Relaxed structures: amorphous SiO2/HfO2 with an oxide layer of 75% Cs and 25% Y

Each slab has the added oxide between SiO2 below and HfO2 above. Learned potentials melted, quenched and relaxed it. DFT then relaxed only its middle, for up to 12 steps.

A slab (Cs6Hf24O102Si24Y2), relaxed in r2SCAN:
158
Lattice="10.5 0 0 0 10.5 0 0 0 30" pbc="T T F"
O 7.592 0.254 5.275
O 5.003 0.852 5.266
O 8.409 8.034 5.28
O 10.147 10.115 5.501
O 2.281 0.068 5.552
O 4.732 4.597 5.715
O 7.334 5.437 5.652
O 6.743 2.852 5.821
Si 8.635 9.6 5.803
Si 6.46 1.243 5.936
O 3.147 2.494 6.019
O 2.041 4.934 5.989
Si 3.574 0.929 6.064
O 9.927 5.965 6.085
Si 8.407 6.592 6.111
Si 6.264 4.363 6.27
Si 3.355 4.049 6.404
Si 0.918 10.482 6.45
Si 0.693 5.272 6.856
O 0.814 1.424 7.172
O 8.428 9.501 7.412
O 3.861 0.274 7.54
O 6.341 0.931 7.528
O 0.218 3.897 7.521
O 7.872 6.981 7.603
O 5.873 8.886 7.719
O 0.94 9.397 7.654
O 6.105 4.55 7.902
O 3.555 4.084 8.029
O 1.153 6.205 8.084
Si 7.405 8.448 8.107
Si 5.293 10.36 8.18
Si 0.314 2.493 8.262
O 9.287 2.164 8.655
Si 4.897 4.13 8.943
Si 0.679 9.412 9.239
O 10.342 8.081 9.433
O 5.452 2.691 9.464
Si 0.399 6.583 9.547
O 1.246 2.613 9.565
O 7.732 8.42 9.692
O 10.115 0.009 9.791
O 5.36 0.081 9.771
Si 9.16 1.336 10.066
O 9.404 6.062 10.14
O 2.055 9.193 10.133
O 4.482 4.971 10.208
O 6.723 6.161 10.259
O 4.256 7.492 10.33
Si 5.918 1.48 10.408
O 7.581 1.314 10.511
Si 8.053 7.042 10.517
O 1.637 6.667 10.619
Si 2.76 7.852 10.836
Si 5.208 6.229 10.934
Si 1.066 2.674 11.214
O 10.009 1.937 11.337
O 2.322 1.711 11.699
O 5.191 1.748 11.825
O 0.918 4.021 11.983
O 8.087 7.452 12.095
Cs 8.331 4.302 12.528
O 5.281 6.037 12.47
O 2.953 8.042 12.46
Si 3.712 1.488 12.584
Cs 0.026 9.659 12.79
O 3.754 10.38 12.778
O 5.693 8.579 13.054
Si 4.128 8.909 13.271
Si 7.163 7.887 13.457
Cs 3.077 5.005 13.661
O 3.681 2.287 13.931
O 8.004 9.12 14.102
O 7.153 6.631 14.47
O 3.705 8.796 14.843
Cs 6.138 2.182 15.366
Cs 1.589 1.618 15.87
Cs 1.149 7.069 16.015
Y 7.94 9.413 16.266
O 5.825 8.438 16.384
Si 4.33 9.108 16.351
O 5.17 4.568 16.636
Y 6.691 6.264 16.56
O 4.263 0.2 16.718
O 9.2 0.574 16.721
O 8.812 7.572 16.832
O 3.293 8.325 17.334
O 5.555 2.373 18.362
O 3.008 2.55 18.45
Hf 4.415 4.233 18.428
O 0.214 2.528 18.453
O 8.046 5.689 18.48
O 0.108 5.867 18.512
O 5.527 6.215 18.488
O 0.142 9.345 18.489
O 8.206 2.52 18.607
O 2.975 5.832 18.612
O 7.985 9.471 18.598
Hf 9.398 0.751 18.701
Hf 4.317 0.863 18.733
Hf 9.396 7.643 18.804
O 5.083 9.437 18.857
Hf 9.466 4.15 19.008
Hf 4.195 7.594 19.024
Hf 1.617 2.473 19.999
Hf 6.809 2.454 20.065
O 5.665 4.222 20.082
Hf 1.55 5.852 20.072
Hf 6.8 5.95 20.124
O 2.861 0.515 20.21
Hf 1.302 9.443 20.173
Hf 6.678 9.483 20.152
O 0.351 0.721 20.266
O 5.621 0.801 20.347
O 0.368 7.619 20.334
O 0.385 4.154 20.411
O 8.143 0.695 20.509
O 8.184 7.615 20.468
O 5.66 7.655 20.517
O 2.842 7.798 20.478
O 2.879 4.138 20.56
O 8.182 4.204 20.599
O 1.773 2.426 22.197
O 7.022 2.429 22.208
O 1.77 5.93 22.201
O 7.018 5.931 22.214
O 1.769 9.421 22.197
O 7.016 9.425 22.21
O 4.302 2.425 22.398
O 9.549 2.427 22.402
O 4.3 5.925 22.395
O 9.546 5.927 22.402
O 4.298 9.422 22.403
O 9.545 9.422 22.406
Hf 3.188 0.673 22.68
Hf 8.437 0.674 22.692
Hf 3.186 4.174 22.68
Hf 8.434 4.175 22.695
Hf 3.183 7.673 22.683
Hf 8.43 7.675 22.696
Hf 0.526 2.423 23.785
Hf 5.771 2.423 23.792
Hf 0.521 5.923 23.788
Hf 5.766 5.924 23.795
Hf 0.525 9.421 23.787
Hf 5.77 9.422 23.795
O 1.819 0.671 24.151
O 4.624 0.675 24.214
O 7.066 0.676 24.163
O 9.88 0.675 24.214
O 1.82 4.17 24.154
O 4.623 4.177 24.211
O 7.066 4.171 24.169
O 9.879 4.177 24.216
O 1.82 7.676 24.161
O 4.623 7.671 24.214
O 7.066 7.679 24.174
O 9.877 7.671 24.218

A slab (Cs6Hf24O102Si24Y2), relaxed in r2SCAN:
158
Lattice="10.5 0 0 0 10.5 0 0 0 30" pbc="T T F"
O 1.678 7.81 5.05
O 2.26 10.498 5.282
O 1.025 2.388 5.492
O 1.518 5.007 5.548
O 9.948 6.637 5.515
O 4.038 8.484 5.702
O 7.526 5.428 5.821
Si 1.042 6.544 5.831
Si 2.509 8.99 5.808
O 3.497 2.172 6.148
Si 2.102 1.363 6.158
O 5.747 3.474 6.222
O 9.637 4.157 6.241
O 5.216 6.1 6.182
O 5.687 0.768 6.308
Si 0.705 3.779 6.267
Si 9.001 5.64 6.369
Si 6.244 4.941 6.668
Si 4.938 7.596 6.71
Si 4.978 2.168 6.762
O 6.199 8.6 6.982
O 1.365 6.654 7.43
O 2.074 9.091 7.36
Si 6.011 10.142 7.449
O 1.629 1.094 7.706
O 0.963 3.523 7.869
O 8.922 6.267 7.861
O 7.383 0.137 8.117
O 4.189 7.248 8.078
O 9.574 1.588 8.166
O 6.573 4.87 8.275
O 4.911 2.234 8.405
Si 1.471 7.997 8.356
Si 0.591 2.062 8.509
O 4.709 10.22 8.475
O 10.448 8.305 8.783
Si 8.236 1.189 8.985
O 7.509 2.586 9.177
Si 9.467 7.059 9.159
Si 4.617 1.02 9.436
Si 6.937 4.013 9.604
Si 3.908 7.325 9.679
O 2.347 7.824 9.699
O 0.632 2.138 10.129
O 10.29 5.962 10.075
O 8.298 7.681 10.12
O 3.29 1.27 10.343
O 4.098 5.869 10.288
O 8.607 0.439 10.352
O 5.808 0.846 10.518
O 5.654 3.797 10.511
O 8.082 4.694 10.533
O 4.821 8.331 10.558
Si 9.441 5.2 11.232
Si 4.592 4.733 11.344
O 3.237 3.77 11.377
Si 3.225 2.212 11.692
Si 0.341 2.386 11.697
Si 8.18 7.757 11.75
Si 8.609 0.329 11.944
O 10.249 3.919 11.898
Si 5.725 0.744 12.123
Si 5.122 8.237 12.184
O 9.032 6.423 12.29
O 6.675 7.634 12.285
O 8.779 9.225 12.288
O 9.857 1.282 12.403
O 1.769 2.033 12.439
O 7.267 0.998 12.622
O 4.505 1.74 12.624
O 5.329 9.807 12.665
O 5.106 5.066 12.77
O 3.983 7.67 13.073
Cs 1.878 9.477 13.654
Cs 2.826 5.454 14.42
Cs 6.811 4.968 14.955
Cs 6.237 8.518 15.67
Cs 5.467 1.694 15.844
O 1.124 8.071 16.168
Cs 1.288 2.611 16.632
O 4.239 4.034 16.655
O 3.872 9.753 16.695
O 4.283 6.763 16.824
O 8.362 9.893 17.019
O 8.098 6.353 17.082
Y 9.569 8.069 17.093
Hf 2.852 8.13 17.153
Hf 4.29 5.187 18.177
O 6.398 1.418 18.54
O 2.475 6.578 18.61
O 6.286 4.454 18.715
O 2.558 1.295 18.785
O 9.877 1.27 18.8
O 9.846 4.082 18.772
Hf 8.166 5.365 18.833
O 10.004 6.632 18.811
O 6.337 9.229 18.819
Y 4.501 0.07 18.898
Hf 7.981 0.102 18.899
O 2.596 4.073 18.852
O 2.566 9.138 18.922
O 9.992 9.216 18.902
Hf 0.993 0.172 19.433
Hf 1.007 5.337 19.374
O 4.677 6.856 19.91
O 7.872 6.853 20.147
Hf 6.249 2.843 20.238
O 4.582 1.617 20.431
Hf 2.859 2.709 20.395
Hf 9.686 2.68 20.378
Hf 2.883 7.804 20.421
Hf 9.792 7.95 20.439
Hf 6.226 8.055 20.399
O 7.97 1.606 20.481
O 8.057 4.118 20.742
O 0.993 1.581 20.804
O 4.497 4.056 20.809
O 1.088 6.771 20.788
O 4.467 9.253 20.837
O 8.105 9.338 20.773
O 0.978 4.064 20.893
O 0.998 9.297 20.921
O 2.769 2.918 22.504
O 6.271 2.918 22.505
O 9.772 2.92 22.507
O 2.771 8.168 22.492
O 6.268 8.171 22.493
O 9.771 8.174 22.491
O 2.77 0.195 22.687
O 6.27 0.195 22.691
O 9.77 0.199 22.689
O 2.771 5.442 22.698
O 6.272 5.443 22.697
O 9.771 5.445 22.687
Hf 1.02 4.328 22.988
Hf 4.521 4.328 22.989
Hf 8.021 4.327 22.989
Hf 1.02 9.58 22.975
Hf 4.519 9.579 22.973
Hf 8.02 9.582 22.974
Hf 2.771 1.661 24.083
Hf 6.27 1.66 24.085
Hf 9.771 1.661 24.087
Hf 2.771 6.917 24.08
Hf 6.272 6.917 24.079
Hf 9.771 6.915 24.074
O 1.019 8.207 24.445
O 4.519 8.208 24.447
O 8.017 8.207 24.443
O 1.02 0.511 24.506
O 4.519 0.512 24.503
O 8.02 0.512 24.507
O 1.022 2.954 24.46
O 4.519 2.954 24.458
O 8.02 2.954 24.461
O 1.016 5.767 24.509
O 4.521 5.767 24.512
O 8.024 5.768 24.509

A slab (Cs6Hf24O102Si24Y2), relaxed in r2SCAN:
158
Lattice="10.5 0 0 0 10.5 0 0 0 30" pbc="T T F"
O 0.426 2.668 5.108
O 3.056 2.138 5.23
O 5.72 2.302 5.173
O 8.345 2.953 5.26
O 6.562 4.777 5.738
Si 6.883 3.196 5.868
Si 4.426 1.811 6.021
Si 9.728 3.36 5.968
Si 1.737 2.535 6.063
O 10.031 4.957 6.093
O 4.343 6.039 6.063
O 3.531 8.483 6.141
O 1.696 6.511 6.242
O 4.562 0.267 6.397
Si 3.181 6.99 6.643
O 1.871 3.975 6.832
Si 5.746 5.693 6.787
Si 0.891 5.282 6.933
O 1.403 1.349 7.14
O 6.633 6.939 7.275
Si 4.098 9.515 7.264
O 4.299 2.592 7.444
O 6.863 2.815 7.463
O 9.836 2.84 7.523
O 9.449 0.381 7.997
Si 0.095 1.511 8.095
O 5.412 4.876 8.149
O 5.341 8.984 8.153
Si 5.512 3.273 8.263
O 3.284 7.019 8.277
O 7.892 8.933 8.325
O 2.936 9.624 8.415
O 0.522 5.616 8.472
Si 6.588 8.017 8.479
Si 8.466 10.176 9.122
Si 2.826 8.289 9.293
O 7.162 0.608 9.424
O 1.284 7.985 9.545
O 0.545 1.786 9.631
Cs 8.437 4.31 9.639
O 5.782 2.759 9.765
Si 0.665 6.527 9.829
O 6.378 7.338 9.932
O 9.309 9.456 10.313
O 9.711 6.829 10.443
O 1.806 5.656 10.618
Si 6.392 1.473 10.674
O 3.535 8.809 10.671
O 5.094 0.512 10.985
Si 1.104 1.726 11.168
O 2.381 0.706 11.282
Si 3.725 10.276 11.416
O 7.84 1.414 11.499
Si 6.486 6.979 11.524
O 1.546 3.226 11.614
Si 9.372 8.302 11.557
O 6.296 5.362 11.674
Si 2.214 4.7 11.871
O 7.948 7.479 12.02
O 10.376 1.307 12.15
O 3.805 4.534 12.095
O 5.936 2.726 12.279
O 0.331 7.891 12.308
O 5.333 7.666 12.428
Si 8.857 0.714 12.568
Si 5.38 4.236 12.554
O 9.016 9.597 12.68
O 3.914 9.859 12.998
Cs 9.113 4.769 13.136
O 1.438 5.446 13.099
Si 1.199 7.078 13.448
O 2.774 7.572 13.376
Si 4.222 8.278 13.438
O 8.353 1.205 14
O 5.68 4.457 14.119
Y 6.62 2.425 14.666
Cs 0.851 10.42 14.695
O 0.499 7.245 14.843
O 4.782 8.388 14.94
O 4.295 2.018 14.983
O 8.285 3.6 15.513
Cs 8.2 8.846 15.508
O 1.124 3.206 15.668
Y 4.46 10.378 15.815
Hf 2.987 2.787 16.219
O 6.221 0.767 16.5
Cs 2.665 6.415 16.594
Hf 9.814 3.255 16.675
O 2.74 0.907 16.763
Cs 6.253 5.74 16.828
O 9.703 1.357 16.988
O 3.955 3.697 17.717
O 0.503 4.308 18.115
O 8.456 4.35 18.112
O 8.308 7.329 18.112
O 4.466 9.633 18.068
O 0.727 7.056 18.274
O 1.004 9.702 18.382
Hf 6.168 0.49 18.545
O 8.017 10.1 18.497
Hf 2.732 0.331 18.735
Hf 9.672 6.024 18.724
Hf 9.923 0.51 18.798
O 6.602 2.327 19.001
O 1.341 1.693 19.1
O 4.274 1.464 19.406
Hf 4.505 3.417 19.696
O 2.902 7.308 19.747
O 6.176 7.363 19.733
O 9.482 2.163 19.831
Hf 7.95 8.412 19.806
Hf 0.846 3.434 19.88
Hf 7.936 3.506 19.856
Hf 1.049 8.229 19.858
Hf 4.533 8.359 19.945
O 2.711 4.171 20.29
O 6.144 4.471 20.335
O 9.661 7.261 20.303
O 6.156 9.876 20.319
O 9.709 4.658 20.404
O 2.729 9.748 20.403
O 9.756 9.754 20.381
O 0.95 3.333 22.021
O 4.452 3.333 22.018
O 7.96 3.33 22.021
O 0.95 8.584 22.01
O 4.451 8.585 22.011
O 7.955 8.58 22.013
O 0.95 0.611 22.205
O 4.454 0.611 22.207
O 7.953 0.608 22.202
O 0.948 5.858 22.213
O 4.449 5.857 22.214
O 7.952 5.857 22.213
Hf 2.697 4.743 22.504
Hf 6.2 4.745 22.505
Hf 9.7 4.74 22.508
Hf 2.7 9.996 22.491
Hf 6.202 9.994 22.494
Hf 9.701 9.99 22.491
Hf 0.95 2.076 23.6
Hf 4.453 2.079 23.6
Hf 7.953 2.073 23.6
Hf 0.949 7.332 23.597
Hf 4.448 7.333 23.597
Hf 7.951 7.33 23.599
O 2.7 0.929 24.02
O 6.205 0.929 24.023
O 9.699 0.924 24.021
O 2.702 3.37 23.975
O 6.2 3.371 23.974
O 9.701 3.368 23.983
O 2.697 6.183 24.027
O 6.2 6.185 24.027
O 9.698 6.181 24.03
O 2.697 8.624 23.963
O 6.197 8.625 23.969
O 9.7 8.622 23.969

A slab (Cs6Hf24O102Si24Y2), relaxed in r2SCAN:
158
Lattice="10.5 0 0 0 10.5 0 0 0 30" pbc="T T F"
O 8.34 2.939 5.059
O 9.342 5.638 5.298
O 2.795 9.296 5.489
O 4.373 0.968 5.647
O 0.24 7.899 5.623
O 0.444 3.66 5.657
Si 9.357 4.074 5.745
O 2.63 5.498 5.764
O 7.881 7.636 6.02
O 5.598 9.187 6.069
O 5.832 3.13 6.188
Si 9.432 7.019 6.166
Si 4.148 9.952 6.195
O 2.979 3.093 6.264
Si 1.805 4.212 6.389
O 5.072 6.774 6.357
Si 1.552 8.604 6.362
Si 4.413 2.364 6.495
Si 7.42 2.819 6.467
Si 6.339 7.835 6.634
Si 3.541 6.37 6.812
O 8.438 3.956 7.143
O 2.469 7.542 7.227
O 0.802 9.751 7.226
O 7.462 1.465 7.401
O 9.897 6.681 7.706
O 1.189 4.68 7.846
O 3.784 10.035 7.787
O 4.423 2.023 8.084
O 3.766 5.393 8.087
O 6.7 7.83 8.211
Si 0.62 0.262 8.465
O 9.77 1.144 8.451
O 1.883 1.278 8.465
Si 3.447 0.871 8.649
Si 0.252 5.694 8.707
Si 8.202 1.289 8.855
O 0.977 6.909 9.463
O 9.861 4.79 9.659
Si 4.051 5.403 9.747
Si 6.67 7.258 9.745
O 7.437 0.165 9.77
O 8.088 2.642 9.754
O 5.408 6.278 9.912
O 0.861 10.014 9.932
O 3.926 0.528 10.095
O 4.385 3.934 10.326
O 8.072 6.599 10.323
O 6.372 8.492 10.724
O 2.839 5.971 10.776
Si 9.187 5.558 10.914
Si 1.418 6.778 10.992
Si 6.837 9.963 11.143
Si 7.946 2.924 11.349
Si 1.29 9.784 11.492
Si 4.039 0.67 11.667
O 6.398 2.853 11.74
O 0.029 6.151 11.699
O 1.623 8.201 11.703
O 8.489 4.408 11.791
Si 4.896 3.523 11.868
O 5.521 0.043 11.958
O 8.875 1.859 12.132
O 3.987 2.167 12.22
O 8.022 9.884 12.229
O 2.659 10.441 12.152
O 0.095 10.328 12.416
Si 9.122 0.422 12.899
O 4.706 4.628 12.934
Cs 1.611 3.692 13.502
Cs 4.114 6.923 14.362
O 9.042 0.51 14.452
O 0.943 6.036 14.89
Cs 9.025 7.546 14.88
Cs 6.141 0.624 15.528
Cs 1.237 10.359 15.479
O 1.538 2.463 16.112
Cs 9.183 3.218 16.186
Si 1.464 6.066 16.402
O 2.856 5.144 16.563
O 1.736 7.642 16.863
O 5.204 8.551 16.905
O 4.361 2.065 17.309
Hf 2.747 3.27 17.347
O 8.44 8.653 17.448
O 0.4 5.383 17.453
Y 3.354 8.491 18.037
Hf 6.694 8.606 18.227
O 6.511 0.159 18.703
O 6.728 6.596 18.887
O 1.197 0.113 19.04
O 1.364 3.18 18.979
Y 10.207 8.816 18.983
O 6.421 3.474 19.091
O 3.989 6.74 19.141
O 3.872 10.419 19.093
O 9.131 0.229 19.207
Hf 5.18 1.619 19.192
O 9.263 3.34 19.181
O 3.875 3.694 19.194
O 9.474 6.761 19.316
Hf 10.436 5.016 19.392
Hf 5.374 5.186 19.577
Hf 0.035 1.649 19.677
O 1.758 8.312 19.832
O 6.891 8.661 20.331
O 1.531 5.274 20.57
Hf 2.639 10.398 20.626
Hf 2.628 3.416 20.738
Hf 7.789 3.381 20.697
Hf 7.981 6.893 20.674
Hf 7.787 10.483 20.661
O 6.644 1.651 20.832
Hf 2.837 6.934 20.785
O 3.948 1.689 20.99
O 6.73 5.19 21.04
O 1.438 1.685 21.097
O 9.262 8.707 21.133
O 9.188 1.726 21.235
O 9.241 5.057 21.163
O 4.029 5.15 21.233
O 3.793 8.709 21.278
O 2.791 3.426 22.842
O 8.042 3.426 22.832
O 2.792 6.925 22.843
O 8.043 6.925 22.832
O 2.791 10.427 22.843
O 8.042 10.427 22.833
O 0.069 3.423 23.033
O 5.317 3.421 23.038
O 0.07 6.923 23.031
O 5.317 6.92 23.036
O 0.068 10.421 23.034
O 5.316 10.421 23.038
Hf 4.204 1.672 23.33
Hf 9.456 1.672 23.318
Hf 4.204 5.171 23.329
Hf 9.456 5.172 23.317
Hf 4.205 8.671 23.328
Hf 9.456 8.671 23.317
Hf 1.538 3.421 24.425
Hf 6.793 3.42 24.419
Hf 1.538 6.921 24.425
Hf 6.792 6.92 24.419
Hf 1.539 10.42 24.425
Hf 6.793 10.42 24.42
O 0.392 1.671 24.845
O 2.833 1.675 24.802
O 8.086 1.674 24.79
O 0.391 5.173 24.847
O 2.833 5.172 24.801
O 8.085 5.173 24.788
O 0.391 8.67 24.847
O 2.833 8.674 24.799
O 8.085 8.673 24.787
O 5.646 1.671 24.851
O 5.645 5.171 24.85
O 5.645 8.67 24.85

A slab (Cs6Hf24O102Si24Y2), relaxed in r2SCAN:
158
Lattice="10.5 0 0 0 10.5 0 0 0 30" pbc="T T F"
O 6.88 1.986 5.179
O 9.453 3.037 5.168
O 0.9 5.006 5.272
O 8.8 5.603 5.393
O 7.811 8.13 5.414
O 8.746 0.333 5.552
O 3.539 5.602 5.57
O 6.226 5.941 5.672
O 4.389 0.881 5.831
Si 8.409 1.913 5.755
Si 9.922 4.499 5.788
O 1.839 7.519 5.783
O 4.967 3.49 5.878
Si 2.026 5.938 6.036
Si 7.684 6.596 6.015
Si 5.539 1.998 6.102
O 10.185 8.838 6.101
O 2.057 10.131 6.083
Si 4.941 5.082 6.188
Si 8.664 9.329 6.162
Si 1.22 8.806 6.525
Si 3.386 0.126 6.873
O 8.416 2.32 7.326
O 10.035 4.465 7.417
O 5.978 1.661 7.647
O 1.813 5.718 7.637
O 7.998 6.759 7.63
O 3.985 9.291 7.558
O 8.048 9.364 7.682
O 4.933 5.23 7.792
O 3.024 1.074 8.116
O 1.264 8.725 8.147
O 1.68 3.224 8.214
Si 0.859 4.606 8.331
O 5.887 7.891 8.341
Si 7.259 2.281 8.441
Si 7.469 8.053 8.482
Si 4.512 8.521 8.86
Si 2.782 2.368 8.997
O 10.24 0.128 9.073
O 6.731 3.699 9.053
Si 5.243 4.362 9.102
O 4.165 3.164 9.264
O 3.572 7.315 9.432
Si 0.683 9.324 9.534
O 7.839 1.408 9.659
O 0.582 4.96 9.899
O 7.659 8.036 10.07
O 10.175 8.154 10.071
O 4.92 9.467 10.108
Si 9.257 0.807 10.162
O 5.082 5.311 10.4
O 2.255 1.994 10.461
O 1.596 9.766 10.748
Si 3.962 6.452 10.751
O 10.049 2.001 10.921
Si 8.887 8.525 10.976
O 8.864 10.139 11.224
Si 1.151 5.1 11.429
O 2.676 5.675 11.361
Si 1.054 2.096 11.542
Si 4.892 9.099 11.727
O 4.614 7.441 11.85
O 1.18 3.617 12.128
O 3.524 9.817 12.176
Cs 4.8 1.913 12.373
O 0.3 6.019 12.43
O 8.886 7.794 12.398
O 1.288 0.947 12.63
O 6.114 9.592 12.575
Si 1.923 9.864 12.563
O 0.894 8.544 12.797
Si 10.301 7.412 13.164
Cs 8.39 0.378 14.078
O 2.368 9.877 14.215
Cs 3.023 7.005 14.632
O 9.884 7.269 14.681
Cs 6.934 7.364 14.842
O 0.207 0.503 15.826
Cs 10.29 3.303 16.002
Hf 2.029 10.234 16.078
O 1.09 5.765 16.187
Hf 10.248 6.927 16.779
O 0.712 8.761 16.899
O 2.795 1.328 17.038
O 8.464 8.672 16.98
O 3.179 8.891 17.139
O 8.453 1.249 17.167
O 8.619 5.755 17.32
Hf 9.672 10.21 17.363
Cs 3.263 4.951 17.732
O 0.694 7.012 18.731
O 0.854 0.039 18.759
O 6.077 6.68 18.821
Hf 2.138 8.601 18.794
O 1.276 3.108 18.857
Y 7.23 8.604 18.885
O 6.091 10.484 18.89
Hf 2.438 1.483 18.967
O 6.653 3.619 18.967
Y 7.612 1.595 19.082
Hf 7.711 5.404 19.064
O 8.86 10.039 19.39
O 3.401 7.441 19.696
O 4.149 2.053 19.829
O 3.187 10.151 19.797
O 9.395 4.766 19.951
O 8.529 7.163 19.95
O 9.348 1.884 20.411
O 4.056 4.932 20.445
Hf 5.015 0.05 20.514
Hf 0.236 3.407 20.511
Hf 10.386 6.712 20.517
Hf 10.372 0.087 20.596
Hf 5.36 3.508 20.587
Hf 4.977 6.713 20.556
O 0.781 8.654 20.898
O 5.967 8.683 20.919
O 1.322 1.558 21.023
O 6.353 1.619 21.079
O 1.131 5.174 21.106
O 6.564 5.213 21.066
O 5.191 3.402 22.694
O 10.44 3.397 22.685
O 5.191 6.902 22.692
O 10.439 6.9 22.685
O 5.192 10.404 22.693
O 10.441 10.402 22.689
O 2.471 3.403 22.881
O 7.72 3.404 22.887
O 2.47 6.901 22.885
O 7.72 6.905 22.892
O 2.471 10.401 22.884
O 7.721 10.406 22.887
Hf 1.356 1.651 23.166
Hf 6.605 1.655 23.176
Hf 1.358 5.15 23.167
Hf 6.608 5.154 23.177
Hf 1.358 8.651 23.169
Hf 6.609 8.655 23.175
Hf 3.942 3.401 24.276
Hf 9.196 3.401 24.274
Hf 3.944 6.901 24.277
Hf 9.198 6.902 24.277
Hf 3.944 10.401 24.276
Hf 9.195 10.404 24.276
O 10.493 1.652 24.645
O 10.494 5.15 24.642
O 10.494 8.647 24.645
O 5.242 8.651 24.649
O 2.799 1.654 24.692
O 5.241 1.651 24.653
O 8.05 1.655 24.701
O 2.799 5.151 24.698
O 5.242 5.153 24.652
O 8.052 5.152 24.703
O 2.799 8.652 24.699
O 8.052 8.658 24.703

A slab (Cs6Hf24O102Si24Y2), relaxed in r2SCAN:
158
Lattice="10.5 0 0 0 10.5 0 0 0 31" pbc="T T F"
O 8.882 0.385 5.405
O 0.942 1.291 5.498
O 3.593 0.827 5.632
O 0.524 9.231 5.627
O 6.196 0.616 5.717
O 0.556 6.672 5.859
Si 10.387 0.167 5.985
O 2.601 3.229 6.14
Si 2.325 1.642 6.241
O 7.774 2.646 6.198
Si 7.65 1.052 6.25
O 9.667 4.363 6.356
O 2.803 8.039 6.364
O 5.389 7.23 6.547
Si 1.197 8.036 6.48
Si 4.857 0.524 6.615
O 7.023 5.058 6.621
Si 0.125 5.529 6.926
Si 8.195 3.984 6.977
O 4.294 5.002 6.952
Si 5.708 5.776 7.208
Si 4.173 8.086 7.224
O 4.696 9.592 7.317
Si 2.924 4.26 7.355
O 10.269 0.291 7.595
O 1.544 5.079 7.586
O 7.701 0.554 7.803
O 2.305 1.253 7.844
O 4.858 1.587 7.873
O 9.619 6.216 8.019
O 0.794 8.129 8.077
O 8.791 8.791 8.499
Si 8.999 10.402 8.505
O 8.339 3.732 8.573
O 3.883 7.493 8.718
Si 3.509 1.893 8.751
O 3.242 3.494 8.76
O 5.988 5.991 8.796
Si 9.894 7.629 8.756
Si 5.071 7.007 9.752
O 9.201 0.331 10.028
Si 9.046 4.066 10.037
O 3.54 1.127 10.162
O 5.63 8.449 10.234
O 10.412 4.981 10.316
O 10.085 7.55 10.33
O 1.087 1.183 10.727
Cs 6.422 1.937 10.734
O 9.428 2.707 10.76
O 7.835 4.806 10.806
O 4.735 6.152 11.1
Si 10.007 1.21 11.169
Si 2.447 0.486 11.318
Si 10.453 6.319 11.274
O 7.663 7.456 11.252
O 2.226 9.332 11.325
Si 6.553 8.64 11.583
Cs 2.649 3.882 11.812
Si 7.758 5.993 11.921
O 1.39 6.707 11.877
O 6.988 10.09 11.925
Si 2.181 8.096 12.398
O 9.35 6.056 12.467
O 9.818 0.929 12.692
O 2.976 1.016 12.703
Si 4.989 6.562 12.756
O 3.598 7.574 12.846
O 6.551 5.67 12.906
O 5.862 7.996 12.932
O 4.263 5.412 13.769
O 1.415 8.571 13.769
Cs 8.839 9.102 14.03
Cs 5.123 10.481 14.277
Cs 10.037 4.404 14.808
Cs 1.201 0.925 14.967
O 2.205 6.434 15.181
Si 3.665 5.654 15.269
Si 1.828 8.034 15.29
O 3.07 8.833 15.919
O 7.167 3.744 16.027
O 3.285 4.274 16.073
O 4.739 6.502 16.11
O 0.468 8.235 16.145
O 7.455 0.529 16.373
O 8.911 6.228 16.627
Y 6.794 5.698 17.1
Hf 7.821 2.427 17.236
O 9.822 2.42 17.187
O 6.385 7.946 17.61
Hf 10.056 7.325 17.701
Y 4.138 8.076 17.664
O 2.378 1.922 17.763
Hf 7.142 9.805 17.871
Hf 3.307 3.922 18.038
O 5.12 10.136 18.04
O 4.874 5.191 18.415
O 8.946 8.924 18.456
O 1.296 6.747 18.569
Hf 0.542 2.312 18.72
O 7.354 4.034 18.682
O 2.526 9.624 18.677
Hf 3.693 0.777 18.765
O 4.713 2.594 18.766
O 7.539 1.086 18.867
O 1.484 4.09 18.87
O 8.79 6.471 19.355
O 0.126 0.627 19.924
O 9.586 2.925 19.953
Hf 5.639 4.043 19.972
Hf 8.691 4.68 20.442
Hf 1.759 5.915 20.362
Hf 8.607 1.185 20.509
O 3.457 4.625 20.471
Hf 8.762 8.132 20.452
Hf 1.697 9.579 20.507
O 3.033 0.811 20.62
O 2.833 7.837 20.703
O 6.756 5.553 20.847
O 0.107 8.412 20.778
O 7.541 9.756 20.795
O 7.22 2.769 20.909
O 0.017 5.304 20.914
O 4.864 2.776 21.803
O 4.8 9.69 22.017
O 4.724 6.227 22.202
O 8.175 7.788 22.413
O 8.225 0.982 22.502
O 8.292 4.49 22.48
O 2.251 6.074 22.546
Hf 3.769 1.007 22.579
Hf 3.754 4.439 22.626
Hf 3.794 7.941 22.585
O 2.275 9.752 22.55
O 2.463 2.686 22.671
Hf 6.697 2.688 22.871
Hf 6.696 6.191 22.87
Hf 6.696 9.689 22.874
O 5.806 0.939 23.496
O 10.281 2.679 23.527
O 5.808 4.439 23.489
O 10.281 6.184 23.53
O 5.806 7.939 23.497
O 10.28 9.683 23.539
Hf 9.218 0.937 24.243
Hf 9.22 4.437 24.231
Hf 9.218 7.937 24.239
O 2.859 0.935 24.417
O 2.861 4.439 24.415
O 2.863 7.937 24.427
Hf 1.532 2.684 24.464
Hf 1.533 6.185 24.466
Hf 1.533 9.683 24.469
O 8.004 2.686 24.59
O 8.002 6.181 24.586
O 8.002 9.683 24.596
O 0.493 0.937 25.312
O 0.493 4.432 25.303
O 0.492 7.931 25.311
